Relaxed structures from a DFT study of the Ru adatom on Al/Ru-terminated Os2Al3-type Ru2Al3(110)

They can include metastable forms and reference structures, such as a clean host or a free molecule. Learned potentials proposed many of the starting structures, and made any amorphous part.

A slab (Al75Ru51), relaxed in r2SCAN with the first 50 atoms held:
126
Lattice="10.8791 -7.143 0 10.8791 7.143 0 0 0 24" pbc="T T F"
Ru 8.703 -5.631 6.5
Ru 13.055 -5.631 6.5
Al 10.879 -4.373 6.5
Al 4.352 -2.77 6.5
Al 8.703 -2.77 6.5
Al 13.055 -2.77 6.5
Al 17.407 -2.77 6.5
Ru 6.527 -1.512 6.5
Ru 10.879 -1.512 6.5
Ru 15.231 -1.512 6.5
Al 0 0 6.5
Al 4.352 0 6.5
Al 8.703 0 6.5
Al 13.055 0 6.5
Al 17.407 0 6.5
Ru 6.527 1.512 6.5
Ru 10.879 1.512 6.5
Ru 15.231 1.512 6.5
Al 4.352 2.77 6.5
Al 8.703 2.77 6.5
Al 13.055 2.77 6.5
Al 17.407 2.77 6.5
Al 10.879 4.373 6.5
Ru 8.703 5.631 6.5
Ru 13.055 5.631 6.5
Ru 10.879 -5.631 8.676
Al 8.703 -4.373 8.676
Al 13.055 -4.373 8.676
Al 6.527 -2.77 8.676
Al 10.879 -2.77 8.676
Al 15.231 -2.77 8.676
Ru 4.352 -1.512 8.676
Ru 8.703 -1.512 8.676
Ru 13.055 -1.512 8.676
Ru 17.407 -1.512 8.676
Al 2.176 0 8.676
Al 6.527 0 8.676
Al 10.879 0 8.676
Al 15.231 0 8.676
Al 19.582 0 8.676
Ru 4.352 1.512 8.676
Ru 8.703 1.512 8.676
Ru 13.055 1.512 8.676
Ru 17.407 1.512 8.676
Al 6.527 2.77 8.676
Al 10.879 2.77 8.676
Al 15.231 2.77 8.676
Al 8.703 4.373 8.676
Al 13.055 4.373 8.676
Ru 10.879 5.631 8.676
Ru 8.713 -5.624 10.849
Ru 13.047 -5.633 10.846
Al 10.884 -4.356 10.838
Al 8.706 -2.772 10.835
Al 13.057 -2.764 10.825
Al 17.406 -2.777 10.841
Ru 6.531 -1.518 10.844
Ru 10.881 -1.52 10.848
Ru 15.229 -1.519 10.846
Ru 6.531 1.518 10.844
Ru 10.881 1.52 10.848
Ru 15.229 1.519 10.846
Al 8.706 2.772 10.835
Al 13.057 2.764 10.825
Al 17.406 2.777 10.841
Al 10.884 4.357 10.838
Ru 8.713 5.624 10.849
Ru 13.047 5.633 10.846
Al 4.351 -2.769 10.851
Al -0.002 0 10.854
Al 4.358 0 10.864
Al 8.708 0 10.857
Al 13.054 0 10.856
Al 17.404 0 10.85
Al 4.351 2.769 10.851
Ru 10.871 -5.611 13.046
Al 8.679 -4.354 13.018
Al 13.059 -4.34 12.982
Al 6.523 -2.774 13.032
Al 15.234 -2.783 13.044
Ru 4.354 -1.538 13.03
Ru 8.711 -1.548 13.006
Ru 13.053 -1.549 13.004
Ru 17.393 -1.538 13.003
Al 2.193 0 13.023
Al 6.539 0 13.003
Al 10.882 0 13.018
Al 15.22 0 13.007
Al 19.55 0 12.998
Ru 4.354 1.538 13.031
Ru 8.711 1.548 13.006
Ru 13.053 1.55 13.004
Ru 17.393 1.538 13.003
Al 6.522 2.774 13.032
Al 15.234 2.784 13.044
Al 13.059 4.34 12.982
Al 8.679 4.354 13.018
Ru 10.871 5.611 13.046
Al 10.876 -2.793 13.055
Al 10.876 2.793 13.055
Ru 8.714 -5.687 15.121
Ru 13.088 -5.588 15.129
Ru 6.548 -1.472 15.143
Al 4.341 0 15.145
Al 8.73 0 15.084
Al 13.052 0 15.085
Al 17.411 0 15.082
Ru 6.548 1.473 15.143
Ru 13.088 5.589 15.129
Ru 8.714 5.687 15.121
Al 13.066 -2.847 15.249
Ru 10.889 -1.491 15.164
Ru 15.229 -1.479 15.152
Ru 21.75 0 15.164
Ru 10.889 1.491 15.164
Ru 15.229 1.479 15.152
Al 13.066 2.848 15.249
Al 10.887 -4.376 15.346
Al 4.395 -2.825 15.312
Al 8.716 -2.837 15.258
Al 17.416 -2.813 15.265
Al 4.395 2.825 15.312
Al 8.716 2.837 15.258
Al 17.416 2.813 15.265
Al 10.887 4.376 15.346
Al 1.809 0 16.92

A slab (Al75Ru51), relaxed in r2SCAN with the first 50 atoms held:
126
Lattice="10.8791 -7.143 0 10.8791 7.143 0 0 0 24" pbc="T T F"
Ru 8.703 -5.631 6.5
Ru 13.055 -5.631 6.5
Al 10.879 -4.373 6.5
Al 4.352 -2.77 6.5
Al 8.703 -2.77 6.5
Al 13.055 -2.77 6.5
Al 17.407 -2.77 6.5
Ru 6.527 -1.512 6.5
Ru 10.879 -1.512 6.5
Ru 15.231 -1.512 6.5
Al 0 0 6.5
Al 4.352 0 6.5
Al 8.703 0 6.5
Al 13.055 0 6.5
Al 17.407 0 6.5
Ru 6.527 1.512 6.5
Ru 10.879 1.512 6.5
Ru 15.231 1.512 6.5
Al 4.352 2.77 6.5
Al 8.703 2.77 6.5
Al 13.055 2.77 6.5
Al 17.407 2.77 6.5
Al 10.879 4.373 6.5
Ru 8.703 5.631 6.5
Ru 13.055 5.631 6.5
Ru 10.879 -5.631 8.676
Al 8.703 -4.373 8.676
Al 13.055 -4.373 8.676
Al 6.527 -2.77 8.676
Al 10.879 -2.77 8.676
Al 15.231 -2.77 8.676
Ru 4.352 -1.512 8.676
Ru 8.703 -1.512 8.676
Ru 13.055 -1.512 8.676
Ru 17.407 -1.512 8.676
Al 2.176 0 8.676
Al 6.527 0 8.676
Al 10.879 0 8.676
Al 15.231 0 8.676
Al 19.582 0 8.676
Ru 4.352 1.512 8.676
Ru 8.703 1.512 8.676
Ru 13.055 1.512 8.676
Ru 17.407 1.512 8.676
Al 6.527 2.77 8.676
Al 10.879 2.77 8.676
Al 15.231 2.77 8.676
Al 8.703 4.373 8.676
Al 13.055 4.373 8.676
Ru 10.879 5.631 8.676
Ru 13.055 -5.617 10.838
Al 4.361 -2.776 10.836
Al 8.706 -2.77 10.841
Al 13.055 -2.77 10.842
Al 17.404 -2.77 10.841
Ru 6.529 -1.508 10.843
Ru 10.876 1.52 10.841
Ru 15.234 1.52 10.841
Al 8.696 2.773 10.836
Al 13.055 2.777 10.83
Al 17.414 2.773 10.836
Al 10.87 4.367 10.836
Ru 8.702 5.635 10.843
Ru 13.055 5.606 10.816
Al 10.879 -7.139 10.856
Ru 8.716 -5.623 10.856
Al 10.883 -4.364 10.868
Ru 10.885 -1.523 10.858
Ru 15.225 -1.523 10.858
Al 4.352 0.004 10.856
Al 8.705 0.001 10.855
Al 13.055 0.006 10.853
Al 17.405 0.001 10.855
Ru 6.515 1.52 10.856
Al 4.348 2.779 10.868
Al 2.176 -0.075 12.845
Al 8.718 -4.358 13.032
Al 13.055 -4.356 13.04
Al 6.537 -2.773 13.015
Ru 4.355 -1.54 13
Ru 8.709 -1.53 13.005
Ru 13.055 -1.521 13.028
Ru 17.401 -1.53 13.005
Al 6.525 0.008 13.024
Al 10.873 0.018 13.002
Al 15.237 0.019 13.002
Al 19.585 0.008 13.024
Ru 8.695 1.55 13.003
Ru 13.055 1.558 13.002
Ru 17.415 1.55 13.003
Al 6.513 2.785 13.032
Al 10.869 2.794 13.021
Al 15.241 2.794 13.021
Al 13.055 4.346 13.024
Al 8.694 4.37 13.015
Ru 10.876 5.603 13
Ru 10.919 -5.599 13.067
Al 10.882 -2.771 13.086
Al 15.228 -2.771 13.086
Ru 4.312 1.543 13.067
Ru 6.535 -1.511 15.146
Al 4.458 -0.031 15.129
Al 8.661 0.032 15.089
Al 17.45 0.032 15.089
Al 21.652 -0.031 15.128
Al 13.055 0.094 15.108
Ru 2.176 1.164 15.077
Ru 10.863 1.52 15.143
Ru 15.247 1.52 15.143
Ru 8.696 5.632 15.146
Ru 13.055 5.671 15.135
Ru 8.713 -5.607 15.165
Ru 10.84 -1.393 15.163
Ru 15.27 -1.393 15.163
Ru 6.518 1.536 15.165
Al 6.534 -4.286 15.253
Al 4.342 -2.816 15.269
Al 8.725 -2.814 15.25
Al 17.385 -2.814 15.25
Al 13.055 -2.55 15.304
Al 13.055 2.84 15.262
Al 8.697 2.857 15.253
Al 10.889 4.327 15.269
Al 10.914 -4.315 15.392
Al 4.317 2.829 15.392
Ru 13.055 -4.442 16.75

A slab (Al75Ru51), relaxed in r2SCAN with the first 50 atoms held:
126
Lattice="10.8791 -7.143 0 10.8791 7.143 0 0 0 24" pbc="T T F"
Ru 8.703 -5.631 6.5
Ru 13.055 -5.631 6.5
Al 10.879 -4.373 6.5
Al 4.352 -2.77 6.5
Al 8.703 -2.77 6.5
Al 13.055 -2.77 6.5
Al 17.407 -2.77 6.5
Ru 6.527 -1.512 6.5
Ru 10.879 -1.512 6.5
Ru 15.231 -1.512 6.5
Al 0 0 6.5
Al 4.352 0 6.5
Al 8.703 0 6.5
Al 13.055 0 6.5
Al 17.407 0 6.5
Ru 6.527 1.512 6.5
Ru 10.879 1.512 6.5
Ru 15.231 1.512 6.5
Al 4.352 2.77 6.5
Al 8.703 2.77 6.5
Al 13.055 2.77 6.5
Al 17.407 2.77 6.5
Al 10.879 4.373 6.5
Ru 8.703 5.631 6.5
Ru 13.055 5.631 6.5
Ru 10.879 -5.631 8.676
Al 8.703 -4.373 8.676
Al 13.055 -4.373 8.676
Al 6.527 -2.77 8.676
Al 10.879 -2.77 8.676
Al 15.231 -2.77 8.676
Ru 4.352 -1.512 8.676
Ru 8.703 -1.512 8.676
Ru 13.055 -1.512 8.676
Ru 17.407 -1.512 8.676
Al 2.176 0 8.676
Al 6.527 0 8.676
Al 10.879 0 8.676
Al 15.231 0 8.676
Al 19.582 0 8.676
Ru 4.352 1.512 8.676
Ru 8.703 1.512 8.676
Ru 13.055 1.512 8.676
Ru 17.407 1.512 8.676
Al 6.527 2.77 8.676
Al 10.879 2.77 8.676
Al 15.231 2.77 8.676
Al 8.703 4.373 8.676
Al 13.055 4.373 8.676
Ru 10.879 5.631 8.676
Ru 8.704 -5.625 10.844
Ru 13.058 -5.633 10.837
Al 10.882 -4.369 10.847
Al 4.35 -2.771 10.85
Al 8.704 -2.774 10.841
Al 13.056 -2.762 10.825
Al 17.404 -2.775 10.84
Ru 10.879 -1.516 10.846
Ru 15.232 -1.514 10.846
Ru 10.879 1.516 10.846
Ru 15.232 1.514 10.846
Al 4.351 2.771 10.85
Al 8.704 2.774 10.841
Al 13.056 2.762 10.825
Al 17.404 2.775 10.84
Al 10.881 4.369 10.847
Ru 8.704 5.625 10.844
Ru 13.058 5.633 10.837
Ru 6.523 -1.516 10.852
Al 4.356 0 10.862
Al 8.704 0 10.859
Al 13.055 0 10.853
Al 17.407 0 10.857
Al 21.755 0 10.854
Ru 6.523 1.516 10.852
Ru 10.889 -5.607 13.023
Al 8.705 -4.367 13.026
Al 13.05 -4.335 12.978
Al 6.525 -2.784 13.029
Al 10.873 -2.777 13.043
Al 15.233 -2.773 13.034
Ru 4.334 -1.536 13.044
Ru 8.704 -1.543 13.008
Ru 13.052 -1.541 13.001
Ru 17.406 -1.539 13.006
Al 2.167 0 12.974
Al 6.535 0 13.022
Al 10.877 0 13.018
Al 15.229 0 13.02
Al 19.576 0 12.996
Ru 4.334 1.536 13.044
Ru 8.704 1.543 13.008
Ru 13.052 1.541 13.001
Ru 17.406 1.539 13.006
Al 6.525 2.784 13.029
Al 10.873 2.777 13.043
Al 15.233 2.773 13.034
Al 13.05 4.335 12.978
Al 8.705 4.367 13.026
Ru 10.889 5.607 13.022
Ru 8.704 -5.677 15.136
Al 4.541 0 15.142
Al 8.726 0 15.098
Al 13.06 0 15.089
Al 17.371 0 15.097
Al 21.736 0 15.137
Ru 8.704 5.677 15.136
Ru 13.056 -5.673 15.178
Al 13.048 -2.822 15.246
Ru 6.576 -1.522 15.155
Ru 10.89 -1.492 15.161
Ru 15.224 -1.507 15.159
Ru 6.576 1.522 15.155
Ru 10.89 1.492 15.161
Ru 15.224 1.507 15.159
Al 13.048 2.822 15.246
Ru 13.056 5.673 15.178
Al 10.886 -4.34 15.283
Al 4.368 -2.837 15.274
Al 8.732 -2.841 15.267
Al 17.425 -2.816 15.265
Al 4.368 2.837 15.273
Al 8.732 2.841 15.267
Al 17.425 2.817 15.265
Al 10.886 4.34 15.284
Ru 2.835 0 16.874

A slab (Al75Ru51), relaxed in r2SCAN with the first 50 atoms held:
126
Lattice="10.8791 -7.143 0 10.8791 7.143 0 0 0 24" pbc="T T F"
Ru 8.703 -5.631 6.5
Ru 13.055 -5.631 6.5
Al 10.879 -4.373 6.5
Al 4.352 -2.77 6.5
Al 8.703 -2.77 6.5
Al 13.055 -2.77 6.5
Al 17.407 -2.77 6.5
Ru 6.527 -1.512 6.5
Ru 10.879 -1.512 6.5
Ru 15.231 -1.512 6.5
Al 0 0 6.5
Al 4.352 0 6.5
Al 8.703 0 6.5
Al 13.055 0 6.5
Al 17.407 0 6.5
Ru 6.527 1.512 6.5
Ru 10.879 1.512 6.5
Ru 15.231 1.512 6.5
Al 4.352 2.77 6.5
Al 8.703 2.77 6.5
Al 13.055 2.77 6.5
Al 17.407 2.77 6.5
Al 10.879 4.373 6.5
Ru 8.703 5.631 6.5
Ru 13.055 5.631 6.5
Ru 10.879 -5.631 8.676
Al 8.703 -4.373 8.676
Al 13.055 -4.373 8.676
Al 6.527 -2.77 8.676
Al 10.879 -2.77 8.676
Al 15.231 -2.77 8.676
Ru 4.352 -1.512 8.676
Ru 8.703 -1.512 8.676
Ru 13.055 -1.512 8.676
Ru 17.407 -1.512 8.676
Al 2.176 0 8.676
Al 6.527 0 8.676
Al 10.879 0 8.676
Al 15.231 0 8.676
Al 19.582 0 8.676
Ru 4.352 1.512 8.676
Ru 8.703 1.512 8.676
Ru 13.055 1.512 8.676
Ru 17.407 1.512 8.676
Al 6.527 2.77 8.676
Al 10.879 2.77 8.676
Al 15.231 2.77 8.676
Al 8.703 4.373 8.676
Al 13.055 4.373 8.676
Ru 10.879 5.631 8.676
Ru 8.712 -5.628 10.842
Al 10.883 -4.365 10.848
Al 4.352 -2.781 10.816
Al 8.704 -2.772 10.841
Al 13.056 -2.777 10.848
Al 17.406 -2.777 10.848
Ru 6.526 -1.516 10.843
Ru 10.877 -1.518 10.848
Ru 15.231 -1.505 10.832
Ru 10.87 1.515 10.842
Ru 15.231 1.514 10.834
Al 4.352 2.764 10.845
Al 8.699 2.778 10.848
Al 13.05 2.772 10.832
Al 17.412 2.772 10.832
Al 10.878 4.371 10.841
Ru 8.705 5.625 10.848
Ru 13.056 5.628 10.843
Ru 13.062 -5.62 10.866
Al 0.006 0.002 10.856
Al 4.352 0.002 10.861
Al 8.697 0.002 10.856
Al 13.048 0.002 10.851
Al 17.413 0.002 10.851
Ru 6.521 1.523 10.866
Ru 10.896 -5.602 13.025
Al 8.716 -4.364 13.024
Al 6.541 -2.795 13.016
Al 10.878 -2.775 13.05
Al 15.231 -2.736 12.972
Ru 4.352 -1.577 12.984
Ru 8.703 -1.535 13.011
Ru 13.045 -1.521 13.005
Ru 17.416 -1.521 13.005
Al 2.174 -0.004 13.027
Al 6.529 -0.004 13.026
Al 10.872 0.006 13.002
Al 15.231 0.019 12.995
Al 19.589 0.006 13.001
Ru 8.686 1.541 13.025
Ru 13.047 1.546 12.996
Ru 17.415 1.545 12.996
Al 10.867 2.779 13.024
Al 15.231 2.779 12.996
Al 13.041 4.348 13.016
Ru 10.879 5.608 13.011
Al 13.057 -4.356 13.081
Ru 4.352 1.55 13.051
Al 6.525 2.787 13.081
Al 8.704 4.368 13.05
Al 4.351 -0.183 15.008
Ru 8.734 -5.658 15.141
Ru 6.543 -1.535 15.146
Ru 15.231 -1.469 15.123
Al 0.062 0.025 15.107
Al 8.642 0.025 15.107
Al 13.056 0.042 15.095
Al 17.405 0.042 15.095
Ru 10.849 1.485 15.141
Ru 15.231 1.523 15.134
Ru 13.039 5.607 15.146
Al 15.231 -4.068 15.199
Ru 10.857 -1.438 15.152
Al 15.231 4.238 15.233
Ru 8.725 5.706 15.152
Al 10.931 -4.356 15.287
Al 8.742 -2.837 15.262
Al 12.998 -2.704 15.29
Al 17.463 -2.704 15.29
Ru 2.312 1.492 15.275
Ru 6.39 1.492 15.275
Al 8.651 2.787 15.288
Al 13.019 2.824 15.259
Al 17.443 2.823 15.259
Al 10.84 4.307 15.261
Ru 4.352 1.353 16.797

A slab (Al75Ru51), relaxed in r2SCAN with the first 50 atoms held:
126
Lattice="10.8791 -7.143 0 10.8791 7.143 0 0 0 24" pbc="T T F"
Ru 8.703 -5.631 6.5
Ru 13.055 -5.631 6.5
Al 10.879 -4.373 6.5
Al 4.352 -2.77 6.5
Al 8.703 -2.77 6.5
Al 13.055 -2.77 6.5
Al 17.407 -2.77 6.5
Ru 6.527 -1.512 6.5
Ru 10.879 -1.512 6.5
Ru 15.231 -1.512 6.5
Al 0 0 6.5
Al 4.352 0 6.5
Al 8.703 0 6.5
Al 13.055 0 6.5
Al 17.407 0 6.5
Ru 6.527 1.512 6.5
Ru 10.879 1.512 6.5
Ru 15.231 1.512 6.5
Al 4.352 2.77 6.5
Al 8.703 2.77 6.5
Al 13.055 2.77 6.5
Al 17.407 2.77 6.5
Al 10.879 4.373 6.5
Ru 8.703 5.631 6.5
Ru 13.055 5.631 6.5
Ru 10.879 -5.631 8.676
Al 8.703 -4.373 8.676
Al 13.055 -4.373 8.676
Al 6.527 -2.77 8.676
Al 10.879 -2.77 8.676
Al 15.231 -2.77 8.676
Ru 4.352 -1.512 8.676
Ru 8.703 -1.512 8.676
Ru 13.055 -1.512 8.676
Ru 17.407 -1.512 8.676
Al 2.176 0 8.676
Al 6.527 0 8.676
Al 10.879 0 8.676
Al 15.231 0 8.676
Al 19.582 0 8.676
Ru 4.352 1.512 8.676
Ru 8.703 1.512 8.676
Ru 13.055 1.512 8.676
Ru 17.407 1.512 8.676
Al 6.527 2.77 8.676
Al 10.879 2.77 8.676
Al 15.231 2.77 8.676
Al 8.703 4.373 8.676
Al 13.055 4.373 8.676
Ru 10.879 5.631 8.676
Ru 8.704 -5.627 10.846
Al 10.879 -4.369 10.841
Al 4.353 -2.771 10.85
Al 8.701 -2.774 10.847
Al 13.058 -2.775 10.84
Al 17.406 -2.762 10.825
Ru 6.525 -1.51 10.837
Ru 10.879 -1.518 10.843
Ru 15.23 -1.514 10.846
Ru 6.525 1.51 10.837
Ru 10.879 1.518 10.843
Ru 15.23 1.514 10.845
Al 4.353 2.771 10.85
Al 8.701 2.774 10.847
Al 13.058 2.775 10.84
Al 17.406 2.762 10.825
Al 10.879 4.369 10.841
Ru 8.704 5.627 10.846
Ru 13.06 -5.627 10.852
Al 0 0 10.859
Al 4.348 0 10.861
Al 8.707 0 10.854
Al 13.055 0 10.857
Al 17.407 0 10.853
Ru 13.06 5.627 10.852
Ru 10.879 -5.6 13.008
Al 8.71 -4.366 13.042
Al 13.058 -4.358 13.03
Al 6.533 -2.808 12.979
Al 10.878 -2.776 13.025
Al 15.23 -2.773 13.033
Ru 4.37 -1.535 13.043
Ru 8.694 -1.536 13.022
Ru 13.056 -1.539 13.006
Ru 17.41 -1.542 13.001
Al 2.169 0 13.022
Al 6.536 0 12.974
Al 10.886 0 12.995
Al 15.234 0 13.02
Al 19.586 0 13.018
Ru 4.37 1.535 13.043
Ru 8.694 1.536 13.022
Ru 13.056 1.539 13.006
Ru 17.41 1.541 13.001
Al 6.533 2.808 12.979
Al 10.878 2.776 13.025
Al 15.23 2.773 13.033
Al 8.71 4.366 13.043
Al 13.058 4.358 13.03
Ru 10.879 5.6 13.008
Ru 10.879 -1.464 15.136
Al 4.164 0 15.139
Al 8.725 0 15.137
Al 13.094 0 15.097
Al 17.402 0 15.089
Al 21.737 0 15.098
Ru 10.879 1.463 15.136
Ru 8.693 -5.652 15.161
Ru 13.007 -5.621 15.155
Al 17.415 -2.823 15.246
Ru 6.527 -1.469 15.177
Ru 15.239 -1.508 15.159
Ru 6.527 1.47 15.178
Ru 15.239 1.508 15.159
Al 17.415 2.823 15.246
Ru 13.007 5.621 15.155
Ru 8.693 5.652 15.161
Al 10.851 -4.302 15.267
Al 4.336 -2.837 15.273
Al 8.698 -2.803 15.284
Al 13.037 -2.816 15.265
Al 4.336 2.837 15.273
Al 8.698 2.802 15.284
Al 13.037 2.816 15.265
Al 10.851 4.302 15.267
Ru 5.868 -0.001 16.874
